Relaxed point defects in AgMg2GaTe4 (I-4)

Each is one defect in a periodic cell, named by the atoms that it adds and removes. Nearby atoms may have rearranged, and its site needn't be the most stable one. Unless it was free, the lattice is the bulk crystal's, which may come from another functional.

Te in place of one Ag atom (Ag5Ga6Mg12Te25, charge +2, atomic moments summing to 0.6 μB), loosely relaxed in r2SCAN:
48
Lattice="3.1788 -9.5365 -6.3877 3.1788 9.5365 -6.3877 9.5365 -3.1788 6.3877" pbc="T T T"
Mg 6.431 -3.251 -9.499
Ga 9.627 -0.07 -9.479
Mg 6.224 3.291 -9.485
Te 4.66 -4.835 -8.023
Te 8.026 -1.514 -7.998
Te 4.682 1.513 -8.001
Mg 6.388 -6.319 -6.49
Ag 9.478 -3.246 -6.354
Mg 6.356 -0.004 -6.366
Mg 12.714 -0.046 -6.357
Ag 9.518 3.135 -6.415
Ag 3.193 3.212 -6.387
Te 3.464 9.202 -6.007
Te 4.831 -1.68 -4.774
Te 11.143 -1.675 -4.764
Te 7.859 1.676 -4.756
Te 4.847 4.721 -4.764
Te 7.815 -4.728 -4.726
Te 4.948 -7.872 -4.56
Te 14.049 -4.828 -4.547
Mg 3.258 0.126 -3.33
Ga 12.612 3.145 -3.314
Mg 9.53 -6.352 -3.218
Ga 6.337 -3.159 -3.198
Mg 9.5 0.015 -3.21
Ga 6.372 3.209 -3.225
Ga 12.574 -3.061 -3.084
Te 1.666 -1.762 -1.871
Te 11.186 -11.025 -1.717
Te 7.852 -1.65 -1.663
Te 4.864 1.688 -1.676
Te 11.218 1.658 -1.674
Te 7.857 4.743 -1.669
Te 7.928 -8.034 -1.616
Te 4.856 -4.701 -1.643
Te 11.155 -4.7 -1.62
Mg 9.488 3.148 -0.129
Ag 12.698 -6.343 -0.009
Mg 3.223 -3.191 0.016
Mg 9.495 -3.153 -0.021
Ag 6.388 0.045 -0.033
Te 11.03 -7.868 1.598
Te 7.978 -4.834 1.582
Te 4.704 -1.455 1.602
Te 11.028 -1.477 1.584
Te 8.025 1.551 1.618
Mg 6.327 -3.187 3.126
Ga 9.565 0.044 3.133

Te in place of one Mg atom (Ag6Ga6Mg11Te25, charge +2), loosely relaxed in r2SCAN:
48
Lattice="3.1788 -9.5365 -6.3877 3.1788 9.5365 -6.3877 9.5365 -3.1788 6.3877" pbc="T T T"
Mg 6.293 -3.23 -9.627
Te 8.19 -1.641 -8.136
Te 4.556 1.658 -8.105
Te 4.697 -4.856 -8.031
Mg 6.341 -6.365 -6.387
Te 6.337 -0.028 -6.397
Ag 9.593 -3.248 -6.342
Te 4.835 -8.045 -4.756
Te 14.244 -4.69 -4.766
Te 11.222 -1.664 -4.765
Te 4.836 4.705 -4.768
Te 7.873 -4.709 -4.749
Te 4.701 -1.787 -4.626
Te 7.966 1.781 -4.641
Ga 6.444 -9.456 -3.252
Ga 12.667 -3.255 -3.25
Mg 9.552 -6.358 -3.19
Mg 3.257 -6.313 -3.246
Mg 9.587 -0.084 -3.155
Ga 6.439 -3.234 -3.135
Mg 3.089 0.09 -3.142
Ga 6.258 3.239 -3.127
Te 1.517 -1.683 -1.655
Te 11.175 1.687 -1.682
Te 7.892 4.684 -1.669
Te 11.214 -11.06 -1.645
Te 7.892 -8.008 -1.626
Te 4.845 -4.682 -1.631
Te 11.195 -4.69 -1.625
Te 7.864 -1.65 -1.625
Te 4.84 1.647 -1.618
Mg 9.568 -9.545 -0.024
Ag 12.673 -6.419 -0.039
Ag 6.388 -6.328 -0.024
Mg 3.183 -3.153 -0.001
Mg 9.521 -3.181 0.006
Ag 6.365 0.003 0.029
Ag 12.618 0.08 0.041
Mg 9.523 3.164 0.009
Te 8.017 -4.845 1.641
Te 4.708 -1.519 1.646
Te 11.012 -1.501 1.635
Te 8.014 1.522 1.65
Te 11.044 -7.887 1.655
Ga 9.538 -6.35 3.176
Mg 6.383 -3.165 3.191
Ga 9.513 0.01 3.196
Ag 9.549 -3.193 6.355

Te in place of one Mg atom (Ag6Ga6Mg11Te25, charge +1, atomic moments summing to 0.6 μB), loosely relaxed in r2SCAN:
48
Lattice="3.1788 -9.5365 -6.3877 3.1788 9.5365 -6.3877 9.5365 -3.1788 6.3877" pbc="T T T"
Mg 6.316 -3.213 -9.658
Te 8.239 -1.654 -8.236
Te 4.566 1.725 -8.19
Te 4.711 -4.821 -8.018
Te 6.011 -0.4 -6.812
Mg 6.371 -6.326 -6.376
Ag 3.172 -3.218 -6.362
Ag 9.548 -3.25 -6.338
Ag 9.501 3.111 -6.302
Te 4.858 -8.028 -4.776
Te 11.148 -1.628 -4.784
Te 4.855 4.688 -4.762
Te 7.874 -4.695 -4.695
Te 14.225 -4.645 -4.746
Te 7.806 1.636 -4.732
Te 4.691 -1.809 -4.484
Ga 6.491 -9.44 -3.285
Mg 3.291 -6.265 -3.273
Ga 12.641 -3.158 -3.261
Mg 9.589 -6.326 -3.162
Mg 9.503 0.006 -3.19
Ga 6.35 3.187 -3.182
Ga 12.712 3.179 -3.184
Ga 6.427 -3.216 -3.068
Mg 3.144 0.091 -3.078
Te 11.173 1.676 -1.652
Te 7.892 4.704 -1.656
Te 11.22 -11.039 -1.644
Te 7.897 -7.976 -1.63
Te 4.872 -4.72 -1.572
Te 11.247 -4.66 -1.604
Te 1.514 -1.679 -1.627
Te 7.921 -1.661 -1.587
Te 4.869 1.695 -1.588
Mg 9.537 -9.544 -0.029
Mg 3.186 -3.171 0.01
Mg 9.553 -3.196 0.048
Ag 6.41 0.025 0.009
Mg 9.538 3.202 0.009
Ag 12.642 0.061 0.055
Te 11.018 -7.886 1.645
Te 8.011 -4.87 1.649
Te 4.753 -1.512 1.612
Te 11.045 -1.508 1.681
Te 8.038 1.547 1.662
Mg 6.391 -3.171 3.197
Ga 9.538 0.033 3.209
Ag 9.543 -3.185 6.365

Ag in place of one Te atom (Ag7Ga6Mg12Te23, charge +1), loosely relaxed in r2SCAN:
48
Lattice="3.1788 -9.5365 -6.3877 3.1788 9.5365 -6.3877 9.5365 -3.1788 6.3877" pbc="T T T"
Mg 6.333 3.195 -9.576
Mg 6.406 -3.181 -9.526
Te 8.046 -1.457 -8.053
Te 4.729 1.512 -8.067
Te 4.693 -4.864 -8.009
Mg 6.334 -6.392 -6.412
Ag 9.507 -3.23 -6.44
Mg 6.371 -0.01 -6.4
Ag 3.198 3.16 -6.418
Mg 12.721 -0.084 -6.3
Mg 6.327 6.325 -6.327
Te 4.838 -1.663 -4.769
Te 7.859 1.676 -4.764
Te 7.827 -4.766 -4.653
Te 14.266 -4.701 -4.698
Te 11.131 -1.728 -4.732
Te 4.815 4.662 -4.722
Ag 5.982 -6.802 -3.57
Ga 6.177 -9.311 -3.312
Ga 12.708 -3.176 -3.192
Ga 6.36 -3.077 -3.175
Mg 3.195 0.018 -3.222
Mg 9.525 0.03 -3.205
Ga 6.351 3.166 -3.186
Ga 12.7 3.172 -3.206
Mg 9.645 -6.402 -3.117
Te 11.164 -11.004 -1.702
Te 4.888 -4.698 -1.657
Te 1.585 -1.714 -1.688
Te 11.212 1.655 -1.651
Te 7.881 4.678 -1.652
Te 7.996 -8.077 -1.606
Te 11.233 -4.674 -1.605
Te 7.889 -1.631 -1.62
Te 4.838 1.635 -1.613
Ag 12.353 6.029 -0.395
Ag 6.431 -6.42 -0.029
Ag 12.709 -6.384 0.007
Mg 9.52 -3.192 0.016
Mg 9.576 3.193 -0.007
Ag 6.344 -0.028 0.05
Te 11.056 -7.897 1.642
Te 11.061 -1.52 1.622
Te 4.574 -1.435 1.633
Te 8.052 1.522 1.616
Te 7.993 -4.826 1.665
Mg 6.271 -3.119 3.154
Ga 9.564 0.01 3.151

Ag in place of one Te atom (Ag7Ga6Mg12Te23, charge +3), relaxed in r2SCAN:
48
Lattice="3.1788 -9.5365 -6.3877 3.1788 9.5365 -6.3877 9.5365 -3.1788 6.3877" pbc="T T T"
Mg 6.264 -3.266 -9.766
Ga 9.899 -0.631 -9.091
Mg 5.641 3.705 -8.938
Te 4.579 -4.774 -8.129
Te 4.709 1.307 -8.104
Te 7.882 -1.719 -8.001
Mg 6.67 -5.91 -6.875
Ag 3.295 3.12 -6.591
Ag 9.583 -3.296 -6.441
Mg 6.376 -0.019 -6.355
Ag 9.477 3.158 -6.328
Mg 6.219 6.427 -6.231
Mg 12.919 -0.221 -6.143
Te 14.244 -4.654 -4.814
Te 4.768 -1.624 -4.802
Te 7.886 1.609 -4.751
Te 4.817 4.586 -4.786
Te 7.8 -4.706 -4.674
Te 11.123 -1.75 -4.747
Ga 12.618 -3.288 -3.252
Mg 3.106 0.048 -3.277
Mg 9.591 -6.525 -3.177
Ga 6.249 -3.017 -3.206
Mg 9.54 -0.02 -3.18
Ga 6.373 3.111 -3.234
Ag 6.682 -6.242 -2.709
Te 11.142 -10.969 -1.794
Te 11.118 -4.751 -1.678
Te 1.552 -1.704 -1.725
Te 4.829 1.617 -1.695
Te 11.241 1.65 -1.699
Te 7.884 4.636 -1.71
Te 4.753 -4.575 -1.567
Te 7.829 -1.647 -1.646
Te 7.936 -8.272 -1.43
Ag 12.32 6.074 -0.51
Mg 9.532 -3.158 -0.057
Mg 9.591 3.181 -0.062
Ag 12.695 -6.298 -0.042
Ag 6.404 0.072 -0.034
Te 11.08 -1.473 1.51
Te 11.047 -7.79 1.614
Te 8.002 -4.808 1.556
Te 4.719 -1.475 1.597
Te 8.051 1.543 1.564
Ga 9.561 -0.01 3.045
Ga 9.458 -6.313 3.115
Mg 6.359 -3.229 3.138

Ag in place of one Te atom (Ag7Ga6Mg12Te23, charge -1), loosely relaxed in r2SCAN:
48
Lattice="3.1788 -9.5365 -6.3877 3.1788 9.5365 -6.3877 9.5365 -3.1788 6.3877" pbc="T T T"
Mg 6.468 -3.03 -9.616
Ga 9.306 0.3 -9.039
Te 4.653 -4.721 -8.243
Te 4.79 1.475 -8.043
Te 8.067 -1.701 -7.718
Ag 3.538 -8.818 -6.714
Mg 5.722 -6.685 -6.607
Ag 3.26 3.186 -6.425
Mg 6.331 -0.096 -6.306
Mg 12.839 -0.074 -6.259
Ag 9.554 3.218 -6.298
Ag 9.48 -3.551 -6.128
Te 14.474 -4.442 -4.877
Te 7.554 -5.032 -4.782
Te 4.877 4.737 -4.759
Te 11.188 -1.761 -4.741
Te 4.764 -1.728 -4.713
Te 7.84 1.657 -4.715
Ag 5.028 -8.342 -4.624
Mg 3.432 -6.596 -3.285
Mg 9.475 -6.419 -3.251
Ga 6.314 -3.3 -3.219
Ga 12.799 -3.209 -3.217
Mg 3.162 0.019 -3.195
Mg 9.534 -0.03 -3.209
Ga 6.333 3.199 -3.159
Te 11.11 -10.926 -1.871
Te 11.199 -4.735 -1.737
Te 7.834 -1.72 -1.697
Te 11.233 1.654 -1.674
Te 7.911 4.73 -1.669
Te 4.808 -4.752 -1.604
Te 1.495 -1.587 -1.585
Te 4.762 1.71 -1.628
Te 8.075 -7.965 -1.368
Mg 9.557 -3.197 -0.069
Ag 12.661 -6.42 -0.041
Mg 3.241 -3.085 0.034
Ag 6.264 -0.067 -0.032
Mg 9.701 3.329 -0.036
Te 8.015 1.626 1.429
Te 11.057 -1.494 1.567
Te 8.083 -4.799 1.679
Te 4.515 -1.323 1.731
Te 11.191 -7.96 1.755
Mg 6.241 -3.092 3.035
Ga 9.491 0.125 3
Ga 9.616 -6.354 3.211

Ag in place of one Te atom (Ag7Ga6Mg12Te23, charge -3), loosely relaxed in r2SCAN:
48
Lattice="3.1788 -9.5365 -6.3877 3.1788 9.5365 -6.3877 9.5365 -3.1788 6.3877" pbc="T T T"
Mg 6.567 -3.119 -9.686
Ga 9.433 -0.072 -9.69
Te 4.566 -4.513 -8.26
Te 4.883 1.559 -8.096
Te 8.113 -1.703 -7.897
Mg 6.509 -0.035 -6.417
Ag 3.306 3.206 -6.442
Ag 9.652 -3.369 -6.257
Mg 6.408 6.28 -6.34
Mg 5.627 -5.965 -6.215
Ag 5.152 -8.166 -4.982
Te 8.026 1.652 -4.904
Te 14.388 -4.569 -4.753
Te 11.293 -1.647 -4.762
Te 7.712 -4.695 -4.731
Te 4.802 -1.479 -4.665
Te 4.897 4.666 -4.737
Mg 3.505 -6.605 -3.605
Mg 9.498 -6.34 -3.253
Mg 9.528 0.019 -3.334
Ga 6.305 -3.114 -3.161
Ga 12.827 -3.097 -3.178
Ga 12.765 3.12 -3.185
Mg 9.61 6.16 -3.103
Mg 3.066 0.094 -3.019
Ga 6.112 2.681 -2.905
Te 11.194 -10.935 -1.768
Te 8.009 -8.073 -1.717
Te 4.808 -4.737 -1.736
Te 11.146 -4.571 -1.714
Te 11.206 1.601 -1.69
Te 1.479 -1.717 -1.588
Te 7.817 -1.532 -1.647
Te 7.958 4.594 -1.588
Te 3.929 1.39 -0.765
Ag 6.474 -6.352 -0.174
Ag 12.662 -12.532 -0.133
Mg 9.612 -9.448 0.002
Mg 9.491 -3.078 -0.01
Mg 9.688 3.263 -0.014
Ag 12.651 -6.175 0.05
Ag 6.182 -0.043 0.11
Te 8.008 1.604 1.495
Te 8.114 -4.883 1.609
Te 11.076 -1.445 1.617
Te 11.161 -7.883 1.682
Te 4.826 -1.814 1.761
Ga 9.512 0.131 3.081

Ag in place of one Te atom (Ag7Ga6Mg12Te23, charge +2, atomic moments summing to 0.6 μB), relaxed in r2SCAN:
48
Lattice="3.1788 -9.5365 -6.3877 3.1788 9.5365 -6.3877 9.5365 -3.1788 6.3877" pbc="T T T"
Mg 6.236 -3.304 -9.771
Mg 5.557 3.728 -8.825
Ga 10.298 -1.142 -8.629
Te 4.568 -4.813 -8.116
Te 7.768 -1.757 -8.057
Te 4.703 1.268 -8.084
Mg 6.754 -5.805 -6.889
Ag 9.675 -3.162 -6.6
Ag 3.292 3.122 -6.612
Mg 6.391 -0.1 -6.366
Ag 9.486 3.206 -6.348
Mg 12.856 -0.076 -6.203
Mg 6.257 6.475 -6.21
Te 14.218 -4.683 -4.827
Te 11.167 -1.722 -4.757
Te 7.882 1.602 -4.807
Te 4.824 4.588 -4.826
Te 7.899 -4.641 -4.686
Te 4.755 -1.612 -4.749
Ga 12.62 -3.296 -3.258
Ga 6.36 3.079 -3.276
Ga 6.261 -3.047 -3.206
Mg 9.522 -0.03 -3.223
Mg 3.081 0.051 -3.231
Mg 9.564 -6.566 -3.131
Ag 6.703 -6.159 -2.753
Te 11.067 -10.962 -1.808
Te 7.904 4.597 -1.777
Te 11.124 -4.761 -1.682
Te 1.508 -1.691 -1.693
Te 7.834 -1.643 -1.656
Te 4.825 1.636 -1.685
Te 11.225 1.642 -1.727
Te 4.728 -4.568 -1.567
Te 7.902 -8.203 -1.443
Ag 12.244 6.088 -0.524
Mg 9.543 -3.153 -0.072
Mg 9.569 3.156 -0.072
Ag 12.715 -6.292 -0.029
Ag 6.4 0.056 -0.028
Te 11.082 -1.472 1.516
Te 8.008 -4.778 1.561
Te 4.65 -1.395 1.59
Te 8.044 1.538 1.576
Te 11.081 -7.792 1.66
Mg 6.273 -3.162 3.022
Ga 9.46 -6.298 3.101
Ga 9.532 -0.04 3.064

Ag in place of one Mg atom (Ag7Ga6Mg11Te24, charge -1), relaxed in r2SCAN:
48
Lattice="3.1788 -9.5365 -6.3877 3.1788 9.5365 -6.3877 9.5365 -3.1788 6.3877" pbc="T T T"
Mg 6.358 -3.177 -9.586
Ag 6.362 3.165 -9.579
Te 4.695 -4.836 -8.021
Te 8.021 -1.509 -8.044
Te 4.688 1.515 -8.025
Mg 6.343 -6.373 -6.362
Ag 9.526 -3.177 -6.386
Mg 6.334 0.004 -6.413
Te 4.837 -8.027 -4.758
Te 7.871 1.659 -4.753
Te 4.843 4.692 -4.752
Te 7.863 -4.691 -4.736
Te 14.216 -4.695 -4.738
Te 4.854 -1.663 -4.741
Te 11.206 -1.666 -4.75
Ga 6.342 -9.514 -3.238
Mg 9.521 -6.362 -3.191
Ga 6.339 -3.188 -3.152
Ga 12.724 -3.158 -3.157
Mg 3.186 -0.014 -3.192
Mg 9.551 0.004 -3.205
Ga 6.358 3.175 -3.202
Te 11.203 1.673 -1.652
Te 11.192 -11.051 -1.632
Te 7.873 -8.033 -1.648
Te 4.847 -4.705 -1.648
Te 11.18 -4.696 -1.646
Te 1.52 -1.674 -1.649
Te 7.893 -1.648 -1.643
Te 4.839 1.672 -1.642
Te 7.876 4.691 -1.642
Mg 9.545 -9.509 0.02
Ag 12.684 -6.351 0.021
Ag 6.361 -6.337 -0.009
Mg 3.202 -3.201 -0.032
Mg 9.531 -3.181 0.001
Ag 0.019 -0.009 0.004
Ag 6.352 -0.007 0.004
Ag 12.706 -0.026 -0.005
Mg 9.544 3.175 -0.001
Te 11.055 -7.879 1.646
Te 8.019 -4.833 1.646
Te 4.69 -1.531 1.64
Te 8.022 1.517 1.646
Te 11.042 -1.522 1.661
Ga 9.563 -6.372 3.152
Mg 6.359 -3.175 3.19
Ga 9.532 0 3.21

Ag in place of one Ga atom (Ag7Ga5Mg12Te24, charge -2), relaxed in r2SCAN:
48
Lattice="3.1788 -9.5365 -6.3877 3.1788 9.5365 -6.3877 9.5365 -3.1788 6.3877" pbc="T T T"
Mg 6.41 -3.221 -9.644
Ga 9.542 -0.037 -9.577
Mg 6.337 3.177 -9.512
Te 4.716 -4.832 -8.021
Te 8.035 -1.566 -8.042
Te 4.685 1.503 -7.97
Ag 3.186 -9.536 -6.381
Mg 6.344 -6.439 -6.393
Mg 6.436 -0.025 -6.384
Mg 12.719 -0.01 -6.391
Mg 6.265 6.381 -6.379
Ag 9.584 -3.157 -6.335
Te 7.94 1.59 -4.851
Te 7.843 -4.694 -4.761
Te 4.837 -1.656 -4.751
Te 4.768 4.76 -4.84
Te 4.811 -8.019 -4.679
Te 14.258 -4.683 -4.693
Te 11.234 -1.634 -4.692
Mg 9.562 -6.355 -3.277
Mg 9.476 0.026 -3.27
Ga 6.34 -3.181 -3.191
Ga 12.745 -3.162 -3.175
Mg 3.2 0.036 -3.158
Ag 6.361 3.173 -3.18
Ga 12.667 3.18 -3.213
Mg 9.527 6.319 -3.101
Te 11.23 -11.023 -1.65
Te 7.94 -8.032 -1.708
Te 11.184 -4.695 -1.66
Te 1.485 -1.644 -1.703
Te 11.132 1.677 -1.694
Te 4.826 -4.67 -1.615
Te 7.87 -1.661 -1.647
Te 4.755 1.573 -1.552
Te 7.951 4.768 -1.54
Ag 6.386 -6.411 -0.054
Ag 12.707 -6.362 0.002
Mg 9.524 -3.17 -0.004
Ag 6.314 -0.037 0.044
Ag 12.664 0.066 -0.032
Mg 9.564 3.261 -0.011
Te 7.996 -4.829 1.616
Te 11.051 -1.514 1.629
Te 8.062 1.513 1.598
Te 11.047 -7.886 1.657
Te 4.692 -1.577 1.684
Ga 9.565 0.029 3.183

Ag in place of one Ga atom (Ag7Ga5Mg12Te24, charge -1, atomic moments summing to 0.7 μB), relaxed in r2SCAN:
48
Lattice="3.1788 -9.5365 -6.3877 3.1788 9.5365 -6.3877 9.5365 -3.1788 6.3877" pbc="T T T"
Mg 6.414 -3.233 -9.606
Ga 9.54 -0.027 -9.578
Mg 6.339 3.182 -9.523
Te 4.717 -4.843 -8.018
Te 8.054 -1.563 -8.023
Te 4.677 1.502 -7.99
Ag 3.184 -9.532 -6.383
Mg 6.334 -6.442 -6.369
Mg 6.402 -0.021 -6.383
Mg 6.299 6.368 -6.39
Ag 9.584 -3.175 -6.339
Te 7.929 1.649 -4.87
Te 4.765 4.713 -4.861
Te 7.848 -4.699 -4.762
Te 4.83 -1.658 -4.755
Te 4.802 -8.028 -4.676
Te 14.278 -4.686 -4.681
Te 11.224 -1.647 -4.708
Mg 9.556 -6.355 -3.263
Mg 9.47 0.036 -3.251
Ga 6.342 -3.174 -3.205
Ga 12.731 -3.183 -3.17
Mg 3.181 0.018 -3.165
Ag 6.355 3.181 -3.156
Mg 9.55 6.35 -3.127
Te 7.933 -8.038 -1.697
Te 11.176 -4.699 -1.652
Te 1.487 -1.655 -1.676
Te 7.861 -1.651 -1.657
Te 11.133 1.695 -1.689
Te 11.232 -11.021 -1.644
Te 4.844 -4.673 -1.631
Te 4.748 1.579 -1.568
Te 7.975 4.759 -1.56
Ag 6.409 -6.391 -0.07
Ag 12.641 0.046 -0.059
Mg 9.547 -9.543 0
Ag 12.707 -6.365 -0.006
Mg 9.521 -3.163 -0.006
Ag 6.319 -0.029 0.041
Mg 9.57 3.254 0.034
Te 8.003 -4.827 1.62
Te 11.049 -1.515 1.631
Te 8.052 1.513 1.608
Te 11.047 -7.881 1.657
Te 4.683 -1.564 1.677
Ga 9.509 -6.347 3.173
Ga 9.563 0.025 3.184

Mg in place of one Te atom (Ag6Ga6Mg13Te23, charge +2), relaxed in r2SCAN:
48
Lattice="3.1788 -9.5365 -6.3877 3.1788 9.5365 -6.3877 9.5365 -3.1788 6.3877" pbc="T T T"
Mg 6.797 0.276 -9.908
Mg 6.481 -3.295 -9.573
Mg 5.349 4.13 -8.624
Te 4.697 -4.806 -8.07
Te 4.841 1.367 -8.147
Te 8.091 -1.622 -8.031
Mg 6.733 -6.014 -6.758
Ag 3.361 3.29 -6.484
Ag 3.211 -3.167 -6.378
Ag 9.461 -3.466 -6.314
Mg 6.469 -0.17 -6.311
Te 11.189 -1.76 -4.867
Te 7.979 1.629 -4.832
Te 5.02 4.717 -4.83
Te 14.335 -4.684 -4.697
Te 4.82 -1.68 -4.725
Te 7.8 -4.824 -4.583
Ga 6.234 -9.201 -3.453
Mg 9.566 -0.082 -3.28
Ga 6.496 3.124 -3.278
Mg 9.6 -6.453 -3.161
Ga 6.279 -3.179 -3.157
Ga 12.598 -3.209 -3.226
Mg 3.194 0.035 -3.228
Te 11.313 1.63 -1.793
Te 11.288 -10.931 -1.688
Te 7.884 -8.032 -1.669
Te 1.596 -1.726 -1.69
Te 7.883 -1.666 -1.696
Te 4.957 1.636 -1.72
Te 7.94 4.681 -1.686
Te 4.809 -4.734 -1.605
Te 11.207 -4.724 -1.631
Ag 12.466 6.117 -0.347
Mg 9.563 -3.12 -0.051
Mg 9.664 3.144 -0.14
Mg 9.52 -9.527 -0.032
Ag 6.459 -6.342 -0.029
Ag 6.508 0.053 -0.005
Mg 3.419 -3.027 0.079
Te 11.189 -1.462 1.515
Te 11.011 -7.818 1.6
Te 7.963 -4.675 1.604
Te 8.165 1.592 1.592
Te 4.775 -1.304 1.678
Ga 9.484 -6.218 3.023
Ga 9.659 0.017 3.069
Mg 6.339 -3.029 3.213

Mg in place of one Te atom (Ag6Ga6Mg13Te23, charge +4), relaxed in r2SCAN:
48
Lattice="3.1788 -9.5365 -6.3877 3.1788 9.5365 -6.3877 9.5365 -3.1788 6.3877" pbc="T T T"
Mg 5.955 -3.524 -9.578
Mg 5.924 3.609 -9.231
Ga 10.062 -0.531 -8.87
Te 7.761 -1.46 -8.23
Te 4.621 1.557 -8.005
Te 4.452 -4.94 -7.833
Mg 6.695 -5.914 -6.675
Ag 9.514 -2.94 -6.537
Ag 3.189 -2.917 -6.37
Mg 6.318 0.144 -6.333
Ag 9.615 3.255 -6.227
Mg 4.665 7.875 -4.87
Te 11.172 -1.541 -4.779
Te 4.84 4.861 -4.781
Te 8.007 -4.551 -4.747
Te 14.275 -4.635 -4.686
Te 4.883 -1.568 -4.724
Te 7.869 1.778 -4.747
Mg 9.565 -6.368 -3.24
Ga 6.431 -3.064 -3.242
Ga 12.606 -3.055 -3.19
Mg 3.237 0.118 -3.211
Mg 9.49 0.086 -3.172
Ga 6.414 3.29 -3.181
Te 5.056 -4.848 -1.806
Te 11.096 -11.041 -1.696
Te 11.179 -4.652 -1.707
Te 4.897 1.757 -1.67
Te 7.874 4.858 -1.681
Te 1.706 -1.691 -1.574
Te 7.852 -1.589 -1.607
Te 11.161 1.775 -1.644
Te 7.929 -7.982 -1.489
Ag 12.429 6.063 -0.383
Mg 3.49 -3.402 -0.133
Mg 9.626 -3.053 -0.062
Ag 6.433 0.153 -0.003
Ag 12.696 0.153 -0.032
Mg 9.503 3.282 -0.035
Mg 9.672 -9.465 0.129
Te 11.058 -7.627 1.648
Te 8.115 -4.69 1.609
Te 11.124 -1.432 1.633
Te 4.53 -1.311 1.557
Te 8.087 1.564 1.656
Mg 6.334 -3.142 3.05
Ga 9.46 -6.252 3.218
Ga 9.509 -0.068 3.155

Mg in place of one Te atom (Ag6Ga6Mg13Te23, charge -2), loosely relaxed in r2SCAN:
48
Lattice="3.1788 -9.5365 -6.3877 3.1788 9.5365 -6.3877 9.5365 -3.1788 6.3877" pbc="T T T"
Mg 6.408 -3.021 -9.738
Mg 6.744 2.678 -9.504
Ga 8.725 0.951 -8.703
Te 4.712 -4.747 -8.303
Te 4.662 1.409 -7.99
Te 7.965 -1.59 -7.88
Mg 6.1 -6.303 -6.469
Ag 9.545 2.992 -6.451
Mg 12.885 -0.331 -6.428
Ag 9.495 -3.347 -6.311
Mg 6.163 -0.208 -6.304
Ag 3.742 -7.498 -5.88
Te 14.326 -4.479 -4.893
Te 7.759 1.577 -4.792
Te 4.878 4.717 -4.805
Te 7.735 -4.831 -4.722
Te 11.163 -1.748 -4.728
Te 4.622 -1.787 -4.65
Mg 9.512 -6.427 -3.191
Ga 12.708 -3.275 -3.192
Ga 6.291 -3.228 -3.176
Mg 9.559 0.04 -3.212
Ga 6.366 3.213 -3.223
Mg 3.061 -0.022 -3.065
Te 4.842 -4.793 -1.653
Te 7.824 -1.623 -1.741
Te 11.19 1.676 -1.721
Te 7.904 4.713 -1.677
Te 11.135 -4.757 -1.626
Te 4.765 1.752 -1.643
Te 8.096 -8.158 -1.544
Te 1.557 -1.482 -1.258
Ag 12.678 0.047 -0.054
Ag 12.639 -6.552 -0.047
Mg 3.347 -3.156 0.006
Mg 9.398 -3.186 -0.04
Ag 6.217 -0.052 -0.04
Mg 9.652 3.202 -0.047
Mg 2.567 0.226 0.641
Te 11.556 -8.602 1.508
Te 7.843 -4.788 1.508
Te 7.99 1.544 1.525
Te 11.055 -1.574 1.57
Te 4.565 -1.389 1.752
Ga 9.882 -6.371 2.942
Mg 6.33 -3.139 3.049
Ga 9.509 -0.001 3.048
Te 8.21 -1.699 4.6

Mg in place of one Te atom (Ag6Ga6Mg13Te23, charge +3, atomic moments summing to 0.5 μB), relaxed in r2SCAN:
48
Lattice="3.1788 -9.5365 -6.3877 3.1788 9.5365 -6.3877 9.5365 -3.1788 6.3877" pbc="T T T"
Mg 6.781 0.182 -9.83
Mg 6.433 -3.354 -9.658
Ga 9.612 -0.012 -9.508
Mg 5.325 4.153 -8.625
Te 4.85 1.375 -8.162
Te 4.681 -4.789 -8.079
Te 8.059 -1.68 -7.983
Mg 6.733 -5.992 -6.796
Ag 3.36 3.296 -6.489
Ag 3.198 -3.157 -6.39
Ag 9.538 -3.522 -6.259
Mg 6.433 -0.097 -6.262
Te 11.192 -1.745 -4.851
Te 7.997 1.638 -4.811
Te 5.034 4.709 -4.843
Te 14.346 -4.664 -4.716
Te 4.81 -1.673 -4.742
Te 7.767 -4.802 -4.603
Mg 9.568 -0.079 -3.251
Mg 3.182 0.049 -3.253
Ga 6.498 3.127 -3.275
Mg 9.596 -6.42 -3.216
Ga 12.595 -3.215 -3.225
Ga 6.267 -3.146 -3.152
Te 11.326 1.637 -1.797
Te 11.265 -10.907 -1.712
Te 1.586 -1.703 -1.71
Te 7.87 -1.657 -1.682
Te 4.946 1.646 -1.739
Te 7.95 4.698 -1.706
Te 7.884 -7.99 -1.622
Te 4.797 -4.719 -1.624
Te 11.194 -4.725 -1.644
Ag 12.418 6.109 -0.416
Mg 9.668 3.148 -0.159
Mg 9.57 -3.108 -0.059
Mg 9.547 -9.534 0.003
Ag 6.41 -6.302 -0.012
Mg 3.375 -3.03 0.044
Ag 6.534 0.116 -0.039
Te 11.184 -1.444 1.499
Te 11.017 -7.799 1.592
Te 7.97 -4.672 1.58
Te 4.793 -1.309 1.617
Te 8.172 1.616 1.586
Ga 9.482 -6.211 3.011
Ga 9.658 0.025 3.057
Mg 6.369 -3.04 3.197
